Relaxed structures from a DFT study of Os on Co's site at the basal ⟨a⟩ edge dislocation in Co (P63/mmc)

They can include metastable forms and reference structures, such as a clean host or a free molecule. Learned potentials proposed many of the starting structures, and made any amorphous part.

The defect in the dipole's cell (Co743Os, net moment 1232.1 μB), relaxed in RPBE with the first 502 atoms held:
744
Lattice="39.1538 0 0 0.0682 24.4975 2.1788 0 0 8.7151" pbc="T T T"
Co 9.427 5.296 0.511
Co 12.111 5.293 0.528
Co 6.728 5.303 0.561
Co 14.832 5.261 0.603
Co 19.924 0.987 0.742
Co 17.309 1.12 0.718
Co 14.694 1.227 0.691
Co 6.795 1.272 0.68
Co 9.428 1.291 0.673
Co 12.07 1.279 0.676
Co 25.227 4.828 0.71
Co 22.678 4.904 0.705
Co 20.113 5.01 0.694
Co 17.511 5.135 0.667
Co 25.126 0.775 0.777
Co 22.529 0.862 0.76
Co 5.88 9.446 0.857
Co 10.704 9.447 0.927
Co 8.297 9.457 0.914
Co 13.114 9.45 0.887
Co 8.098 3.301 1.234
Co 10.758 3.294 1.22
Co 16.056 3.208 1.316
Co 13.414 3.287 1.257
Co 24.245 15.09 1.342
Co 23.881 2.838 1.432
Co 21.295 2.939 1.408
Co 18.688 3.068 1.37
Co 24.046 6.899 1.417
Co 21.556 6.989 1.432
Co 24.162 10.996 1.392
Co 21.711 11.099 1.433
Co 21.816 15.221 1.413
Co 19.091 7.109 1.463
Co 16.668 7.256 1.538
Co 19.27 11.233 1.478
Co 16.831 11.371 1.524
Co 19.377 15.364 1.459
Co 2.073 15.455 1.482
Co 4.541 15.55 1.504
Co 16.923 15.485 1.489
Co 7.018 15.61 1.521
Co 9.498 15.634 1.53
Co 11.977 15.621 1.527
Co 14.454 15.571 1.511
Co 7.053 11.51 1.598
Co 9.497 11.519 1.625
Co 11.937 11.513 1.614
Co 14.385 11.471 1.573
Co 7.105 7.394 1.748
Co 14.284 7.38 1.679
Co 9.499 7.357 1.81
Co 11.901 7.366 1.789
Co 29.078 17.145 2.542
Co 26.68 17.123 2.584
Co 31.478 17.118 2.581
Co 8.084 5.301 2.708
Co 10.768 5.293 2.689
Co 13.466 5.29 2.739
Co 26.629 12.991 2.748
Co 24.3 17.139 2.715
Co 33.857 17.119 2.71
Co 16.184 5.202 2.819
Co 24.104 8.946 2.848
Co 24.179 13.047 2.793
Co 21.736 13.16 2.842
Co 21.909 17.282 2.842
Co 36.248 17.255 2.838
Co 23.828 0.813 2.948
Co 21.228 0.921 2.93
Co 18.617 1.054 2.909
Co 5.487 1.244 2.867
Co 16.001 1.18 2.883
Co 8.109 1.286 2.854
Co 10.75 1.288 2.852
Co 13.384 1.26 2.861
Co 23.953 4.862 2.887
Co 21.398 4.954 2.88
Co 18.818 5.07 2.862
Co 21.639 9.041 2.872
Co 19.189 9.169 2.905
Co 19.297 13.301 2.887
Co 16.854 13.429 2.932
Co 19.474 17.422 2.902
Co 38.682 17.392 2.898
Co 2 17.507 2.923
Co 17 17.535 2.927
Co 4.494 17.596 2.936
Co 14.507 17.618 2.94
Co 6.996 17.656 2.944
Co 9.501 17.681 2.947
Co 12.005 17.668 2.946
Co 1.774 21.559 2.94
Co 17.234 21.588 2.938
Co 4.356 21.657 2.92
Co 6.929 21.723 2.91
Co 12.077 21.736 2.91
Co 14.652 21.68 2.919
Co 9.502 21.751 2.907
Co 26.424 0.747 2.964
Co 16.754 9.315 2.956
Co 14.325 9.43 3.032
Co 4.591 13.5 2.958
Co 14.402 13.522 2.971
Co 7.047 13.562 2.987
Co 9.499 13.581 2.998
Co 11.949 13.57 2.994
Co 22.46 21.324 3.022
Co 35.703 21.3 3.024
Co 38.328 21.434 2.974
Co 19.834 21.465 2.972
Co 9.501 9.449 3.107
Co 7.091 9.462 3.068
Co 11.908 9.45 3.091
Co 25.101 21.222 3.082
Co 27.752 21.205 3.129
Co 30.413 21.201 3.13
Co 33.064 21.208 3.083
Co 6.774 3.299 3.437
Co 9.428 3.297 3.399
Co 12.088 3.293 3.412
Co 27.871 15.05 3.433
Co 17.375 3.14 3.523
Co 14.736 3.26 3.465
Co 25.459 15.054 3.483
Co 25.169 2.801 3.617
Co 22.59 2.884 3.6
Co 19.995 3.001 3.57
Co 22.799 6.94 3.602
Co 20.319 7.046 3.622
Co 22.936 11.042 3.591
Co 25.389 10.961 3.555
Co 20.49 11.164 3.634
Co 23.031 15.149 3.56
Co 20.598 15.294 3.617
Co 3.142 19.59 3.646
Co 15.861 19.616 3.647
Co 5.689 19.667 3.643
Co 8.231 19.712 3.642
Co 10.772 19.718 3.642
Co 13.314 19.685 3.644
Co 21.213 23.411 3.63
Co 18.601 23.545 3.607
Co 3.012 23.633 3.595
Co 5.606 23.722 3.579
Co 13.402 23.739 3.573
Co 15.998 23.662 3.589
Co 8.2 23.768 3.565
Co 10.802 23.773 3.561
Co 17.873 7.18 3.671
Co 18.051 11.304 3.68
Co 15.61 11.429 3.727
Co 18.152 15.428 3.654
Co 3.305 15.506 3.672
Co 15.69 15.533 3.68
Co 5.779 15.585 3.692
Co 8.258 15.627 3.706
Co 10.738 15.632 3.709
Co 13.216 15.601 3.699
Co 34.491 19.244 3.732
Co 23.664 19.266 3.73
Co 21.01 19.397 3.677
Co 37.147 19.369 3.677
Co 0.583 19.487 3.654
Co 18.421 19.517 3.656
Co 26.449 23.228 3.676
Co 29.087 23.209 3.681
Co 23.829 23.294 3.657
Co 15.473 7.331 3.782
Co 5.828 11.487 3.755
Co 8.277 11.519 3.794
Co 10.717 11.517 3.803
Co 13.16 11.499 3.775
Co 26.388 19.205 3.81
Co 29.078 19.205 3.846
Co 31.767 19.197 3.812
Co 13.095 7.382 3.925
Co 8.299 7.373 3.97
Co 10.701 7.354 3.988
Co 27.876 17.14 4.731
Co 30.28 17.137 4.73
Co 25.489 17.111 4.819
Co 32.668 17.101 4.815
Co 6.728 5.302 4.919
Co 9.427 5.296 4.868
Co 12.111 5.294 4.886
Co 25.404 13.011 4.948
Co 14.694 1.227 5.049
Co 6.795 1.272 5.037
Co 9.428 1.291 5.031
Co 12.07 1.279 5.034
Co 17.511 5.135 5.024
Co 14.831 5.261 4.96
Co 25.342 8.911 5.017
Co 22.87 8.989 5.038
Co 22.956 13.097 4.997
Co 20.517 13.23 5.044
Co 23.109 17.205 4.966
Co 35.048 17.182 4.961
Co 25.126 0.775 5.135
Co 22.529 0.862 5.118
Co 19.924 0.987 5.099
Co 17.309 1.12 5.075
Co 25.227 4.828 5.067
Co 22.678 4.904 5.063
Co 20.113 5.01 5.052
Co 20.412 9.102 5.065
Co 17.97 9.241 5.106
Co 18.077 13.368 5.088
Co 15.628 13.481 5.131
Co 37.459 17.326 5.054
Co 20.697 17.355 5.057
Co 0.76 17.452 5.092
Co 18.241 17.482 5.096
Co 3.245 17.555 5.109
Co 5.744 17.63 5.119
Co 13.257 17.647 5.123
Co 15.755 17.58 5.113
Co 8.248 17.673 5.125
Co 10.753 17.679 5.126
Co 0.477 21.499 5.134
Co 18.531 21.53 5.132
Co 3.067 21.612 5.108
Co 15.941 21.639 5.106
Co 5.642 21.695 5.093
Co 8.215 21.742 5.087
Co 10.789 21.749 5.087
Co 13.364 21.713 5.092
Co 5.88 9.446 5.214
Co 15.539 9.382 5.171
Co 13.114 9.45 5.245
Co 5.819 13.536 5.153
Co 8.274 13.576 5.174
Co 10.724 13.579 5.176
Co 13.175 13.552 5.164
Co 34.384 21.243 5.232
Co 23.78 21.263 5.231
Co 21.144 21.395 5.174
Co 37.018 21.367 5.176
Co 10.704 9.447 5.285
Co 8.297 9.457 5.272
Co 26.425 21.207 5.288
Co 29.083 21.204 5.315
Co 31.741 21.198 5.289
Co 8.099 3.301 5.591
Co 10.759 3.294 5.577
Co 13.414 3.287 5.615
Co 26.667 15.046 5.632
Co 29.075 15.052 5.604
Co 18.688 3.068 5.727
Co 16.056 3.208 5.674
Co 24.162 10.996 5.749
Co 24.245 15.089 5.7
Co 6.902 23.75 5.75
Co 9.5 23.775 5.739
Co 12.103 23.761 5.744
Co 23.881 2.838 5.789
Co 21.295 2.939 5.766
Co 24.046 6.899 5.774
Co 21.556 6.989 5.789
Co 19.091 7.109 5.82
Co 21.711 11.099 5.791
Co 19.27 11.233 5.835
Co 21.816 15.221 5.771
Co 19.377 15.364 5.816
Co 2.073 15.455 5.839
Co 16.923 15.485 5.847
Co 38.447 19.429 5.842
Co 1.865 19.542 5.828
Co 19.71 19.459 5.843
Co 4.416 19.633 5.823
Co 17.138 19.57 5.829
Co 6.96 19.694 5.821
Co 9.501 19.72 5.82
Co 12.043 19.706 5.822
Co 14.587 19.655 5.824
Co 22.522 23.348 5.822
Co 25.137 23.254 5.847
Co 19.906 23.478 5.797
Co 17.298 23.608 5.777
Co 4.309 23.683 5.766
Co 14.7 23.706 5.76
Co 16.668 7.256 5.895
Co 16.831 11.371 5.882
Co 14.385 11.471 5.93
Co 4.541 15.55 5.861
Co 7.018 15.61 5.879
Co 9.498 15.634 5.888
Co 11.977 15.621 5.884
Co 14.454 15.571 5.869
Co 22.325 19.331 5.877
Co 35.831 19.305 5.878
Co 27.766 23.214 5.859
Co 14.284 7.38 6.036
Co 7.053 11.51 5.956
Co 9.497 11.519 5.982
Co 11.937 11.513 5.972
Co 25.026 19.218 5.951
Co 27.737 19.205 6.015
Co 30.42 19.202 6.016
Co 33.129 19.204 5.953
Co 7.105 7.393 6.106
Co 11.901 7.366 6.147
Co 9.498 7.357 6.167
Co 26.68 17.123 6.941
Co 29.078 17.146 6.9
Co 31.477 17.117 6.939
Co 10.768 5.293 7.047
Co 8.084 5.301 7.065
Co 13.467 5.29 7.097
Co 26.629 12.991 7.106
Co 24.3 17.137 7.073
Co 33.857 17.12 7.067
Co 5.487 1.244 7.225
Co 16.001 1.18 7.24
Co 8.109 1.286 7.211
Co 10.75 1.288 7.21
Co 13.385 1.26 7.218
Co 23.953 4.862 7.244
Co 21.398 4.954 7.237
Co 18.818 5.07 7.22
Co 16.184 5.202 7.176
Co 24.104 8.946 7.205
Co 21.639 9.041 7.229
Co 24.179 13.047 7.151
Co 21.736 13.16 7.199
Co 19.297 13.3 7.245
Co 21.909 17.282 7.2
Co 36.248 17.255 7.195
Co 26.424 0.747 7.322
Co 23.828 0.813 7.305
Co 21.228 0.921 7.288
Co 18.617 1.054 7.266
Co 19.189 9.169 7.262
Co 16.754 9.314 7.314
Co 16.854 13.429 7.289
Co 4.591 13.5 7.315
Co 14.402 13.522 7.328
Co 7.047 13.562 7.345
Co 19.474 17.422 7.259
Co 38.682 17.392 7.256
Co 2 17.507 7.28
Co 17.001 17.535 7.285
Co 4.494 17.596 7.293
Co 14.507 17.618 7.297
Co 6.996 17.656 7.302
Co 9.501 17.681 7.305
Co 12.005 17.668 7.304
Co 38.328 21.434 7.332
Co 19.834 21.465 7.33
Co 1.774 21.558 7.298
Co 17.234 21.588 7.296
Co 4.356 21.658 7.278
Co 6.929 21.723 7.268
Co 12.077 21.736 7.267
Co 14.652 21.68 7.276
Co 9.502 21.751 7.265
Co 14.325 9.43 7.389
Co 7.091 9.461 7.426
Co 11.908 9.45 7.449
Co 9.499 13.581 7.356
Co 11.949 13.57 7.351
Co 25.101 21.222 7.439
Co 33.064 21.208 7.441
Co 22.461 21.324 7.38
Co 35.703 21.3 7.382
Co 9.501 9.449 7.464
Co 27.753 21.205 7.486
Co 30.413 21.201 7.487
Co 6.773 3.299 7.794
Co 9.428 3.296 7.756
Co 12.088 3.293 7.769
Co 14.736 3.26 7.823
Co 25.459 15.055 7.841
Co 27.871 15.051 7.79
Co 19.995 3.001 7.927
Co 17.375 3.14 7.881
Co 22.936 11.042 7.948
Co 25.389 10.961 7.912
Co 23.031 15.149 7.917
Co 5.605 23.722 7.937
Co 13.402 23.739 7.93
Co 15.998 23.662 7.947
Co 8.2 23.768 7.922
Co 10.802 23.773 7.919
Co 25.169 2.801 7.975
Co 22.59 2.884 7.958
Co 22.799 6.94 7.959
Co 20.319 7.046 7.98
Co 17.873 7.18 8.028
Co 20.49 11.164 7.992
Co 18.051 11.304 8.037
Co 20.598 15.294 7.975
Co 18.152 15.428 8.011
Co 3.305 15.506 8.03
Co 15.69 15.532 8.037
Co 5.779 15.585 8.049
Co 21.01 19.397 8.035
Co 37.147 19.368 8.035
Co 0.583 19.487 8.012
Co 18.421 19.517 8.013
Co 3.142 19.59 8.003
Co 15.861 19.616 8.005
Co 5.689 19.667 8
Co 8.231 19.712 7.999
Co 10.772 19.718 8
Co 13.314 19.685 8.001
Co 26.449 23.228 8.033
Co 29.087 23.209 8.039
Co 23.829 23.294 8.014
Co 21.214 23.411 7.987
Co 18.601 23.545 7.965
Co 3.012 23.633 7.953
Co 15.473 7.33 8.139
Co 15.61 11.429 8.085
Co 5.828 11.487 8.112
Co 13.16 11.5 8.132
Co 8.258 15.627 8.063
Co 10.738 15.632 8.067
Co 13.216 15.601 8.056
Co 34.491 19.245 8.09
Co 23.664 19.265 8.088
Co 8.276 11.519 8.152
Co 10.717 11.517 8.16
Co 26.389 19.205 8.168
Co 29.079 19.205 8.204
Co 31.768 19.196 8.169
Co 8.298 7.372 8.327
Co 10.701 7.354 8.346
Co 13.095 7.382 8.282
Co 27.876 17.14 9.089
Co 30.281 17.137 9.088
Co 25.489 17.112 9.176
Co 32.668 17.101 9.172
Co 25.404 13.012 9.306
Co 23.109 17.205 9.323
Co 35.048 17.182 9.318
Co 25.342 8.911 9.374
Co 22.87 8.989 9.395
Co 20.412 9.102 9.423
Co 22.956 13.097 9.354
Co 20.517 13.23 9.401
Co 18.077 13.368 9.446
Co 37.459 17.326 9.411
Co 20.697 17.355 9.415
Co 0.76 17.452 9.449
Co 5.642 21.695 9.45
Co 8.215 21.742 9.444
Co 10.789 21.749 9.444
Co 13.364 21.713 9.449
Co 17.97 9.241 9.464
Co 15.539 9.382 9.529
Co 5.819 13.536 9.511
Co 15.628 13.481 9.489
Co 8.274 13.576 9.531
Co 10.724 13.579 9.534
Co 13.175 13.551 9.521
Co 18.241 17.482 9.453
Co 3.245 17.555 9.466
Co 5.744 17.63 9.477
Co 13.257 17.647 9.48
Co 15.755 17.58 9.471
Co 8.248 17.673 9.482
Co 10.753 17.679 9.484
Co 21.144 21.395 9.532
Co 37.018 21.367 9.533
Co 0.477 21.499 9.492
Co 18.531 21.53 9.49
Co 3.066 21.612 9.465
Co 15.941 21.639 9.463
Co 26.425 21.207 9.645
Co 31.741 21.198 9.647
Co 34.384 21.243 9.589
Co 23.78 21.263 9.588
Co 29.083 21.204 9.672
Co 26.667 15.047 9.99
Co 29.075 15.052 9.961
Co 17.298 23.608 10.134
Co 4.309 23.683 10.124
Co 6.902 23.75 10.108
Co 14.7 23.706 10.117
Co 9.5 23.776 10.097
Co 12.103 23.761 10.102
Co 22.325 19.33 10.234
Co 35.831 19.305 10.236
Co 38.447 19.429 10.2
Co 1.865 19.542 10.185
Co 19.71 19.459 10.2
Co 4.416 19.632 10.18
Co 17.138 19.57 10.187
Co 6.96 19.694 10.178
Co 9.501 19.72 10.178
Co 12.043 19.706 10.179
Co 14.587 19.655 10.181
Co 27.766 23.214 10.216
Co 22.522 23.348 10.18
Co 25.137 23.254 10.204
Co 19.906 23.478 10.154
Co 25.026 19.219 10.308
Co 33.129 19.204 10.31
Co 27.738 19.205 10.373
Co 30.42 19.201 10.373
Co 4.014 5.225 0.642
Co 38.117 0.954 0.747
Co 1.57 1.084 0.726
Co 4.182 1.201 0.7
Co 27.767 4.785 0.712
Co 30.305 4.781 0.713
Co 32.848 4.818 0.715
Co 35.396 4.867 0.734
Co 37.956 4.984 0.706
Co 1.383 5.1 0.686
Co 27.723 0.73 0.791
Co 30.326 0.725 0.793
Co 32.922 0.76 0.781
Co 35.516 0.839 0.765
Co 2.818 3.166 1.346
Co 5.454 3.277 1.288
Co 29.029 2.747 1.448
Co 26.456 2.773 1.444
Co 31.601 2.766 1.447
Co 34.172 2.815 1.441
Co 36.761 2.907 1.424
Co 0.2 3.033 1.392
Co 26.543 6.84 1.41
Co 29.043 6.818 1.408
Co 31.543 6.833 1.411
Co 34.04 6.884 1.45
Co 39.047 7.077 1.447
Co 26.614 10.937 1.365
Co 29.064 10.919 1.357
Co 31.514 10.928 1.364
Co 33.968 10.986 1.391
Co 36.43 11.08 1.428
Co 36.335 15.195 1.408
Co 36.574 6.968 1.458
Co 2.333 7.208 1.496
Co 38.875 11.198 1.466
Co 2.161 11.333 1.506
Co 38.774 15.333 1.452
Co 4.729 7.351 1.606
Co 4.603 11.449 1.552
Co 29.07 12.982 2.729
Co 31.511 12.984 2.746
Co 2.689 5.162 2.847
Co 5.366 5.279 2.782
Co 26.578 8.887 2.83
Co 29.056 8.865 2.823
Co 31.535 8.881 2.831
Co 33.962 13.032 2.792
Co 36.407 13.136 2.838
Co 36.815 0.893 2.937
Co 0.266 1.019 2.915
Co 2.876 1.147 2.892
Co 26.496 4.802 2.889
Co 29.036 4.778 2.891
Co 31.576 4.794 2.893
Co 34.119 4.845 2.899
Co 36.677 4.93 2.894
Co 0.088 5.04 2.877
Co 34.013 8.934 2.854
Co 36.492 9.021 2.874
Co 38.95 9.136 2.894
Co 2.237 9.27 2.932
Co 38.849 13.268 2.879
Co 2.139 13.396 2.918
Co 29.024 0.723 2.973
Co 31.624 0.737 2.965
Co 34.219 0.793 2.953
Co 4.667 9.403 2.996
Co 30.278 15.048 3.431
Co 1.505 3.098 3.55
Co 4.135 3.23 3.497
Co 27.84 10.924 3.537
Co 30.289 10.921 3.537
Co 32.69 15.043 3.48
Co 30.316 2.75 3.627
Co 27.742 2.755 3.625
Co 32.888 2.785 3.623
Co 35.465 2.863 3.608
Co 38.054 2.967 3.588
Co 27.793 6.824 3.587
Co 30.294 6.821 3.587
Co 25.293 6.865 3.591
Co 32.794 6.855 3.594
Co 35.309 6.922 3.603
Co 37.812 7.02 3.614
Co 1.117 7.14 3.644
Co 32.742 10.952 3.554
Co 35.2 11.023 3.585
Co 37.652 11.137 3.625
Co 35.12 15.127 3.555
Co 37.553 15.265 3.612
Co 0.845 15.396 3.647
Co 36.955 23.382 3.636
Co 0.411 23.51 3.613
Co 3.537 7.281 3.719
Co 0.941 11.267 3.664
Co 3.381 11.396 3.708
Co 31.725 23.217 3.677
Co 34.343 23.274 3.661
Co 5.919 7.396 3.86
Co 27.85 12.983 4.913
Co 30.289 12.98 4.911
Co 32.735 13.002 4.946
Co 1.384 5.099 5.043
Co 4.015 5.225 4.999
Co 27.817 8.872 5.004
Co 30.293 8.869 5.004
Co 32.772 8.903 5.016
Co 35.254 8.971 5.038
Co 35.186 13.077 4.994
Co 37.629 13.202 5.037
Co 27.723 0.73 5.149
Co 30.324 0.725 5.149
Co 32.92 0.758 5.138
Co 35.516 0.838 5.123
Co 38.118 0.953 5.105
Co 1.571 1.084 5.082
Co 4.182 1.201 5.058
Co 27.766 4.785 5.069
Co 30.304 4.78 5.07
Co 32.844 4.814 5.069
Co 35.396 4.884 5.071
Co 37.96 4.982 5.061
Co 37.724 9.076 5.057
Co 1.019 9.203 5.089
Co 3.453 9.341 5.139
Co 0.917 13.334 5.077
Co 3.364 13.453 5.117
Co 5.453 3.277 5.646
Co 31.482 15.041 5.63
Co 2.818 3.165 5.703
Co 26.615 10.938 5.722
Co 29.064 10.92 5.714
Co 31.515 10.932 5.722
Co 33.972 10.987 5.743
Co 33.904 15.072 5.695
Co 29.029 2.746 5.805
Co 26.455 2.772 5.801
Co 31.603 2.762 5.805
Co 34.176 2.813 5.792
Co 36.757 2.906 5.775
Co 0.199 3.03 5.75
Co 26.543 6.84 5.767
Co 29.042 6.818 5.765
Co 31.541 6.833 5.767
Co 34.039 6.883 5.75
Co 36.577 6.969 5.759
Co 39.048 7.077 5.805
Co 36.427 11.08 5.781
Co 38.874 11.201 5.824
Co 36.335 15.195 5.765
Co 38.774 15.333 5.81
Co 33.036 23.239 5.85
Co 35.649 23.322 5.827
Co 38.261 23.445 5.803
Co 1.713 23.574 5.783
Co 2.334 7.209 5.852
Co 2.161 11.334 5.864
Co 4.603 11.449 5.91
Co 30.408 23.208 5.859
Co 4.73 7.352 5.963
Co 5.365 5.28 7.14
Co 29.069 12.982 7.086
Co 31.511 12.985 7.104
Co 33.962 13.031 7.148
Co 2.876 1.146 7.249
Co 26.496 4.802 7.247
Co 29.034 4.777 7.248
Co 31.571 4.791 7.249
Co 34.101 4.824 7.24
Co 36.692 4.913 7.238
Co 0.091 5.039 7.234
Co 2.69 5.162 7.205
Co 26.578 8.887 7.188
Co 29.054 8.866 7.181
Co 31.529 8.882 7.188
Co 34 8.95 7.197
Co 36.502 9.037 7.219
Co 36.408 13.135 7.194
Co 38.849 13.269 7.236
Co 29.024 0.723 7.331
Co 31.623 0.736 7.323
Co 34.218 0.794 7.308
Co 36.816 0.894 7.293
Co 0.267 1.017 7.272
Co 38.954 9.138 7.251
Co 2.239 9.271 7.29
Co 2.139 13.397 7.276
Co 4.668 9.404 7.354
Co 30.278 15.048 7.789
Co 32.691 15.043 7.838
Co 38.057 2.964 7.947
Co 1.506 3.097 7.907
Co 4.135 3.23 7.854
Co 27.79 6.824 7.945
Co 30.286 6.82 7.945
Co 25.292 6.865 7.949
Co 32.767 6.853 7.948
Co 27.839 10.924 7.895
Co 30.287 10.922 7.894
Co 32.739 10.956 7.912
Co 35.199 11.019 7.944
Co 35.12 15.127 7.912
Co 30.315 2.749 7.985
Co 27.741 2.754 7.983
Co 32.885 2.781 7.984
Co 35.465 2.864 7.968
Os 35.307 6.918 7.961
Co 37.839 7.019 7.971
Co 1.127 7.14 8.002
Co 37.654 11.139 7.984
Co 0.942 11.267 8.022
Co 37.553 15.265 7.969
Co 0.845 15.396 8.005
Co 31.724 23.217 8.035
Co 34.343 23.274 8.019
Co 36.956 23.381 7.993
Co 0.412 23.509 7.971
Co 3.541 7.281 8.077
Co 3.382 11.396 8.065
Co 5.92 7.397 8.218
Co 27.85 12.983 9.27
Co 30.29 12.98 9.27
Co 32.736 13 9.304
Co 27.817 8.872 9.362
Co 30.294 8.868 9.361
Co 32.775 8.9 9.376
Co 35.254 8.991 9.414
Co 37.723 9.073 9.418
Co 1.019 9.201 9.447
Co 35.186 13.077 9.352
Co 37.628 13.2 9.395
Co 0.916 13.334 9.435
Co 3.453 9.34 9.497
Co 3.364 13.453 9.475
Co 31.482 15.04 9.987
Co 33.904 15.072 10.053
Co 1.713 23.573 10.14
Co 30.408 23.208 10.217
Co 33.036 23.239 10.208
Co 35.649 23.323 10.185
Co 38.261 23.445 10.16
